Relaxed point defects in SrIF (P4/nmm)

Each is one defect in a periodic cell, named by the atoms that it adds and removes. Nearby atoms may have rearranged, and its site needn't be the most stable one. Unless it was free, the lattice is the bulk crystal's, which may come from another functional.

La in place of one Sr atom (F16I16LaSr15, charge +1), loosely relaxed in r2SCAN+rVV10:
48
Lattice="-8.4895 -8.4895 0 8.4895 -8.4895 0 0 -8.4895 8.7841" pbc="T T T"
F -0.978 -15.918 0.038
F 1.064 -13.879 0.037
F -5.31 -11.656 0
F -7.425 -9.468 0.037
F 1.063 -9.548 0
F -5.386 -7.429 0.036
F 1.063 -5.309 0
La 1.063 -15.919 1.335
Sr -3.181 -11.673 1.316
Sr 5.309 -11.674 1.314
Sr 1.063 -11.646 1.326
Sr -3.154 -7.429 1.323
Sr 1.063 -7.428 1.336
Sr 5.282 -7.427 1.324
Sr 1.061 -3.21 1.326
I -1.032 -18.022 2.927
I -5.292 -13.78 2.941
I -1.037 -13.811 2.926
I 3.157 -13.819 2.93
I -1.076 -9.573 2.942
I 3.202 -9.567 2.934
I -5.327 -9.528 2.93
I -1.072 -5.291 2.94
I -3.18 -11.675 5.818
I 5.306 -11.677 5.815
I 1.058 -20.153 5.851
I -3.175 -15.919 5.852
I 1.064 -15.918 5.855
I 5.299 -15.92 5.859
I 1.057 -11.684 5.858
I 1.057 -7.425 5.857
Sr -1.079 -22.265 7.399
Sr -5.284 -18.063 7.4
Sr -5.282 -13.774 7.403
Sr -1.08 -9.573 7.4
Sr -1.059 -18.039 7.453
Sr 3.184 -18.04 7.454
Sr -1.059 -13.798 7.454
Sr 3.183 -13.796 7.455
F -3.163 -22.291 8.78
F -1.054 -20.179 8.781
F 3.179 -20.178 8.782
F -3.198 -18.036 8.781
F 5.326 -18.035 8.78
F -1.056 -15.917 8.782
F 3.182 -15.917 8.782
F -3.198 -13.802 8.78
F -1.053 -11.656 8.78

La in place of one Sr atom (F16I16LaSr15, charge -1, atomic moments summing to 0.9 μB), relaxed in r2SCAN+rVV10:
48
Lattice="-8.4895 -8.4895 0 8.4895 -8.4895 0 0 -8.4895 8.7841" pbc="T T T"
F 1.063 -9.572 0.016
F -1.085 -7.428 0.02
F 3.211 -7.429 0.02
F 1.063 -5.285 0.018
Sr -3.181 -11.674 1.331
Sr 5.308 -11.673 1.332
Sr 1.064 -7.428 1.322
Sr 1.062 -11.727 1.357
Sr -3.247 -7.429 1.357
Sr 5.377 -7.429 1.358
Sr 1.061 -3.128 1.358
La 1.051 -15.914 1.513
I -5.31 -13.805 2.91
I -1.077 -13.768 2.95
I 3.199 -13.773 2.945
I -5.287 -9.576 2.946
I -1.051 -9.543 2.91
I 3.18 -9.542 2.909
I -1.053 -5.316 2.907
I -1.076 -18.069 2.954
I 1.064 -20.137 5.84
I -3.155 -15.919 5.835
I 5.283 -15.919 5.832
I 1.062 -11.7 5.841
I 1.063 -7.428 5.78
I 1.063 -15.917 5.925
I -3.184 -11.673 5.861
I 5.305 -11.677 5.861
Sr -1.049 -22.293 7.424
Sr -5.314 -18.032 7.426
Sr -5.314 -13.805 7.428
Sr -1.048 -9.544 7.424
Sr -1.059 -18.038 7.478
Sr 3.187 -18.039 7.48
Sr -1.059 -13.797 7.48
Sr 3.186 -13.797 7.481
F 1.062 -22.243 8.696
F -5.265 -15.919 8.687
F 7.384 -15.918 8.678
F 1.062 -9.592 8.698
F -3.17 -22.285 8.773
F -5.303 -20.154 8.775
F -1.063 -20.17 8.774
F 3.187 -20.17 8.774
F -3.192 -18.042 8.775
F 5.32 -18.043 8.774
F -3.191 -13.795 8.776
F -1.063 -11.664 8.775

La in place of one Sr atom (F16I16LaSr15, charge -3), relaxed in r2SCAN+rVV10:
48
Lattice="-8.4895 -8.4895 0 8.4895 -8.4895 0 0 -8.4895 8.7841" pbc="T T T"
F -5.283 -11.661 0.001
F -1.057 -11.689 0.004
F 3.206 -11.683 0.001
F -1.087 -7.429 0.015
F 3.234 -7.429 0.023
F -1.056 -3.167 0.003
Sr 1.07 -7.429 1.314
Sr 1.068 -11.764 1.399
Sr -3.169 -11.679 1.374
Sr 5.322 -11.667 1.373
Sr -3.327 -7.429 1.367
Sr 5.493 -7.43 1.402
Sr 1.068 -3.092 1.398
La 1.042 -15.92 1.52
I -5.306 -13.818 2.892
I -1.038 -9.536 2.887
I 3.185 -9.532 2.893
I -1.039 -5.324 2.885
I -1.037 -18.056 3.014
I -1.036 -13.776 3.013
I 3.195 -13.781 2.97
I -5.294 -9.568 2.969
I 1.066 -7.426 5.736
I 1.081 -20.136 5.824
I -3.133 -15.918 5.802
I 5.279 -15.916 5.813
I -3.17 -11.665 5.842
I 1.081 -11.703 5.823
I 5.318 -11.683 5.844
I 1.087 -15.918 5.888
Sr -1.026 -22.283 7.394
Sr -5.301 -18.042 7.393
Sr -5.302 -13.793 7.395
Sr -1.026 -9.554 7.392
Sr -1.054 -18.034 7.47
Sr 3.204 -18.034 7.488
Sr -1.054 -13.802 7.47
Sr 3.204 -13.803 7.49
F -5.251 -15.918 8.554
F 7.389 -15.919 8.561
F 1.077 -22.234 8.653
F 1.078 -9.603 8.65
F -3.135 -22.272 8.773
F -3.198 -18.058 8.775
F 1.071 -18.068 8.776
F 5.354 -18.054 8.771
F -3.197 -13.779 8.775
F 1.07 -13.769 8.776

La in place of one Sr atom (F16I16LaSr15, charge -2, atomic moments summing to 0.5 μB), loosely relaxed in r2SCAN+rVV10:
48
Lattice="-8.4895 -8.4895 0 8.4895 -8.4895 0 0 -8.4895 8.7841" pbc="T T T"
F -1.088 -7.423 0.008
F 3.216 -7.423 0.013
Sr -3.181 -11.667 1.349
Sr 5.308 -11.668 1.347
Sr 1.063 -7.424 1.316
Sr 1.059 -11.746 1.376
Sr -3.262 -7.424 1.374
Sr 5.393 -7.422 1.383
Sr 1.06 -3.096 1.377
La 1.057 -15.909 1.608
I -1.104 -18.086 2.947
I -5.305 -13.795 2.892
I 3.229 -13.751 2.94
I -1.1 -13.738 2.938
I -5.261 -9.588 2.929
I -1.053 -9.538 2.896
I 3.18 -9.547 2.892
I -1.054 -5.312 2.885
I 1.068 -20.131 5.831
I -3.152 -15.911 5.819
I 5.282 -15.913 5.813
I -3.178 -11.662 5.842
I 1.068 -11.687 5.822
I 5.31 -11.669 5.837
I 1.061 -7.423 5.765
I 1.065 -15.913 5.924
Sr -1.045 -22.291 7.417
Sr -5.313 -18.025 7.414
Sr -5.31 -13.799 7.417
Sr -1.044 -9.535 7.418
Sr -1.06 -18.035 7.47
Sr 3.193 -18.036 7.474
Sr -1.06 -13.786 7.473
Sr 3.191 -13.788 7.477
F 1.066 -22.228 8.654
F -5.251 -15.912 8.664
F 7.378 -15.911 8.671
F 1.068 -9.59 8.659
F -3.167 -22.275 8.759
F -1.067 -20.166 8.769
F 3.192 -20.165 8.769
F -5.296 -20.146 8.77
F 1.064 -18.063 8.777
F -3.191 -18.04 8.758
F 5.322 -18.037 8.759
F -3.19 -13.785 8.76
F 1.064 -13.764 8.778
F -1.067 -11.655 8.771

La in place of one Sr atom (F16I16LaSr15, atomic moments summing to 0.5 μB), relaxed in r2SCAN+rVV10:
48
Lattice="-8.4895 -8.4895 0 8.4895 -8.4895 0 0 -8.4895 8.7841" pbc="T T T"
F -1.022 -15.918 0.031
F 1.064 -9.567 0.008
F -5.342 -7.428 0.026
F -1.058 -7.428 0.002
F 3.183 -7.429 0.001
F 1.063 -5.291 0.008
Sr -3.183 -11.673 1.316
Sr 1.064 -11.728 1.334
Sr 5.306 -11.673 1.318
Sr -3.173 -7.428 1.342
Sr 1.063 -7.429 1.334
Sr 5.298 -7.429 1.342
Sr 1.062 -3.128 1.335
La 1.069 -15.917 1.453
I -1.071 -18.031 2.942
I -5.309 -13.786 2.914
I -1.069 -13.803 2.942
I 3.197 -13.801 2.942
I -1.052 -9.56 2.913
I 3.182 -9.561 2.913
I -5.292 -9.544 2.941
I -1.051 -5.297 2.914
I 1.061 -20.151 5.846
I 1.059 -11.687 5.848
I 1.061 -7.429 5.81
I -3.176 -15.918 5.864
I 1.059 -15.92 5.863
I 5.3 -15.919 5.864
I -3.182 -11.671 5.854
I 5.307 -11.678 5.853
Sr -1.063 -22.292 7.418
Sr -5.303 -18.035 7.416
Sr -5.302 -13.802 7.415
Sr -1.063 -9.546 7.419
Sr -1.054 -18.045 7.469
Sr 3.178 -18.045 7.466
Sr -1.054 -13.791 7.469
Sr 3.178 -13.793 7.467
F 1.064 -22.338 8.701
F 1.063 -9.498 8.702
F -1.057 -20.184 8.773
F 3.182 -20.184 8.771
F -5.309 -20.142 8.771
F -3.192 -18.034 8.777
F 5.316 -18.033 8.779
F -3.192 -13.803 8.778
F 5.317 -13.804 8.778
F -1.058 -11.652 8.774

La in place of one Sr atom (F16I16LaSr15, charge +1), relaxed in HSE06:
48
Lattice="-8.4895 -8.4895 0 8.4895 -8.4895 0 0 -8.4895 8.7841" pbc="T T T"
F -0.974 -15.919 0.042
F 1.063 -13.883 0.039
F -7.426 -9.465 0.04
F 1.061 -9.545 0.001
F -5.391 -7.429 0.04
F -1.055 -7.43 0.002
F 3.179 -7.428 0.003
F 1.063 -5.313 0.002
La 1.063 -15.918 1.332
Sr -3.183 -11.672 1.32
Sr 5.307 -11.674 1.321
Sr 1.062 -11.64 1.335
Sr -3.15 -7.429 1.337
Sr 5.276 -7.428 1.336
Sr 1.064 -3.217 1.337
Sr 1.062 -7.429 1.352
I -1.009 -17.992 2.927
I -5.286 -13.779 2.933
I -1.008 -13.843 2.925
I 3.139 -13.844 2.924
I -1.074 -9.565 2.933
I 3.204 -9.569 2.933
I -5.354 -9.503 2.925
I -1.077 -5.29 2.932
I 1.061 -15.917 5.843
I -3.183 -11.676 5.833
I 5.306 -11.674 5.832
I 1.063 -20.17 5.86
I -3.191 -15.917 5.858
I 5.314 -15.918 5.861
I 1.062 -11.666 5.86
I 1.061 -7.429 5.869
Sr -1.083 -22.262 7.389
Sr -5.282 -18.064 7.389
Sr -1.056 -18.036 7.441
Sr 3.181 -18.036 7.444
Sr -5.282 -13.774 7.389
Sr -1.055 -13.801 7.444
Sr 3.18 -13.801 7.443
Sr -1.083 -9.575 7.389
F -3.167 -22.292 8.779
F -1.054 -20.177 8.779
F 3.178 -20.179 8.779
F -5.312 -20.148 8.779
F -3.197 -18.033 8.778
F 5.325 -18.035 8.779
F -3.198 -13.803 8.779
F -1.053 -11.657 8.781

La in place of one Sr atom (F16I16LaSr15, atomic moments summing to 0.5 μB), relaxed in HSE06:
48
Lattice="-8.4895 -8.4895 0 8.4895 -8.4895 0 0 -8.4895 8.7841" pbc="T T T"
F 1.062 -9.556 0.007
F -5.279 -7.428 0.025
F -1.065 -7.43 0.021
F 3.19 -7.427 0.021
F 7.402 -7.429 0.019
F 1.064 -5.301 0.008
La 1.061 -15.918 1.348
Sr -3.182 -11.674 1.33
Sr 1.062 -11.666 1.342
Sr 5.309 -11.674 1.329
Sr 1.063 -7.428 1.34
Sr 1.062 -3.19 1.344
Sr -3.169 -7.429 1.352
Sr 5.295 -7.428 1.352
I -1.032 -18.004 2.917
I -5.294 -13.794 2.939
I -1.036 -13.828 2.914
I 3.164 -13.822 2.91
I -1.061 -9.555 2.942
I 3.195 -9.555 2.939
I -5.329 -9.525 2.913
I -1.067 -5.303 2.94
I 1.061 -20.149 5.837
I -3.178 -15.919 5.848
I 5.299 -15.92 5.843
I -3.184 -11.675 5.839
I 1.061 -11.688 5.835
I 5.306 -11.675 5.837
I 1.063 -7.431 5.836
I 1.06 -15.916 5.879
Sr -1.063 -22.28 7.419
Sr -5.303 -18.046 7.424
Sr -1.057 -18.036 7.443
Sr 3.182 -18.036 7.446
Sr -5.303 -13.792 7.423
Sr -1.056 -13.801 7.445
Sr 3.181 -13.8 7.445
Sr -1.062 -9.557 7.419
F 1.062 -22.248 8.75
F -1.06 -20.166 8.778
F 3.185 -20.167 8.778
F -3.183 -18.038 8.783
F 5.312 -18.037 8.783
F -3.184 -13.799 8.783
F 5.31 -13.798 8.782
F -1.059 -11.669 8.777
F 3.184 -11.671 8.779
F 1.062 -9.588 8.752

La in place of one Sr atom (F16I16LaSr15, charge -1, atomic moments summing to 0.9 μB), relaxed in HSE06:
48
Lattice="-8.4895 -8.4895 0 8.4895 -8.4895 0 0 -8.4895 8.7841" pbc="T T T"
F 1.063 -9.575 0.018
F -1.087 -7.43 0.021
F 3.213 -7.428 0.02
F 1.064 -5.281 0.019
Sr -3.183 -11.674 1.348
Sr 5.308 -11.672 1.348
Sr 1.064 -7.429 1.328
Sr 1.061 -11.745 1.367
Sr -3.26 -7.429 1.367
Sr 5.39 -7.429 1.368
Sr 1.062 -3.112 1.368
La 1.055 -15.918 1.559
I -5.299 -13.797 2.911
I -1.063 -9.552 2.914
I 3.19 -9.553 2.911
I -1.062 -5.305 2.913
I -1.069 -18.062 2.968
I -1.068 -13.774 2.967
I 3.194 -13.777 2.954
I -5.298 -9.568 2.959
I 1.062 -20.137 5.829
I -3.153 -15.918 5.826
I 5.279 -15.918 5.818
I 1.061 -11.697 5.827
I 5.304 -11.676 5.85
I 1.066 -7.428 5.76
I 1.062 -15.917 5.932
I -3.186 -11.674 5.85
Sr -1.047 -22.296 7.414
Sr -5.317 -18.029 7.418
Sr -5.317 -13.809 7.418
Sr -1.046 -9.539 7.415
Sr -1.061 -18.041 7.471
Sr 3.188 -18.041 7.473
Sr -1.061 -13.796 7.474
Sr 3.188 -13.796 7.473
F 1.062 -22.232 8.672
F -5.249 -15.919 8.665
F 7.371 -15.918 8.661
F 1.063 -9.606 8.674
F -3.171 -22.281 8.779
F -5.3 -20.155 8.779
F -1.067 -20.171 8.779
F 3.191 -20.172 8.779
F -3.191 -18.046 8.78
F 5.321 -18.045 8.778
F -3.193 -13.791 8.781
F -1.066 -11.663 8.779

La in place of one Sr atom (F16I16LaSr15, charge -3), relaxed in HSE06:
48
Lattice="-8.4895 -8.4895 0 8.4895 -8.4895 0 0 -8.4895 8.7841" pbc="T T T"
F -5.278 -11.666 0.001
F -1.061 -11.686 0.004
F 3.21 -11.682 0
F -1.097 -7.43 0.016
F 3.244 -7.428 0.026
F -1.061 -3.168 0.004
Sr 1.071 -7.429 1.308
Sr 1.067 -11.795 1.414
Sr -3.169 -11.679 1.395
Sr 5.32 -11.668 1.394
Sr -3.363 -7.429 1.394
Sr 5.536 -7.429 1.425
Sr 1.068 -3.062 1.416
La 1.038 -15.92 1.574
I -5.298 -13.813 2.891
I -1.048 -9.533 2.891
I 3.191 -9.533 2.893
I -1.049 -5.325 2.888
I -1.027 -18.057 3.039
I -1.024 -13.782 3.04
I 3.174 -13.787 2.987
I -5.312 -9.559 2.988
I 1.075 -7.426 5.723
I 1.075 -20.14 5.807
I -3.121 -15.918 5.793
I 5.272 -15.915 5.792
I -3.171 -11.664 5.827
I 1.076 -11.696 5.809
I 5.315 -11.683 5.825
I 1.087 -15.917 5.912
Sr -1.03 -22.284 7.382
Sr -5.299 -18.045 7.384
Sr -5.3 -13.794 7.384
Sr -1.028 -9.551 7.381
Sr -1.051 -18.031 7.465
Sr 3.207 -18.029 7.483
Sr -1.051 -13.805 7.467
Sr 3.207 -13.808 7.483
F -5.229 -15.919 8.518
F 7.369 -15.918 8.52
F 1.077 -22.219 8.61
F 1.079 -9.618 8.611
F -3.135 -22.271 8.783
F -3.195 -18.06 8.78
F 1.072 -18.075 8.778
F 5.356 -18.055 8.782
F -3.197 -13.778 8.779
F 1.073 -13.762 8.778

La in place of one Sr atom (F16I16LaSr15, charge -2, atomic moments summing to 0.5 μB), relaxed in HSE06:
48
Lattice="-8.4895 -8.4895 0 8.4895 -8.4895 0 0 -8.4895 8.7841" pbc="T T T"
F -1.089 -7.423 0.004
F 3.219 -7.422 0.011
F 1.067 -5.273 0.002
Sr 1.064 -7.423 1.323
Sr 1.059 -11.769 1.407
Sr -3.181 -11.666 1.37
Sr 5.306 -11.668 1.367
Sr -3.29 -7.423 1.399
Sr 5.421 -7.422 1.41
Sr 1.061 -3.075 1.409
La 1.046 -15.913 1.651
I -1.084 -18.073 2.945
I -5.314 -13.8 2.908
I -1.08 -13.753 2.943
I 3.198 -13.765 2.939
I -5.288 -9.569 2.928
I -1.049 -9.533 2.907
I 3.175 -9.541 2.905
I -1.05 -5.319 2.901
I 1.064 -7.421 5.743
I 1.068 -20.113 5.801
I -3.132 -15.913 5.788
I 5.274 -15.911 5.789
I -3.182 -11.664 5.822
I 1.066 -11.706 5.794
I 5.308 -11.671 5.816
I 1.067 -15.914 5.925
Sr -1.041 -22.29 7.412
Sr -5.314 -18.023 7.409
Sr -5.314 -13.8 7.41
Sr -1.039 -9.533 7.413
Sr -1.06 -18.038 7.483
Sr 3.195 -18.037 7.488
Sr -1.06 -13.784 7.487
Sr 3.194 -13.784 7.491
F 1.066 -22.202 8.624
F -5.225 -15.912 8.616
F 7.353 -15.912 8.627
F 1.069 -9.621 8.626
F -3.165 -22.272 8.769
F -1.07 -20.166 8.767
F 3.195 -20.167 8.766
F -5.292 -20.145 8.77
F 1.065 -18.062 8.783
F -3.19 -18.042 8.766
F 5.326 -18.04 8.766
F -3.192 -13.782 8.767
F -1.069 -11.655 8.77
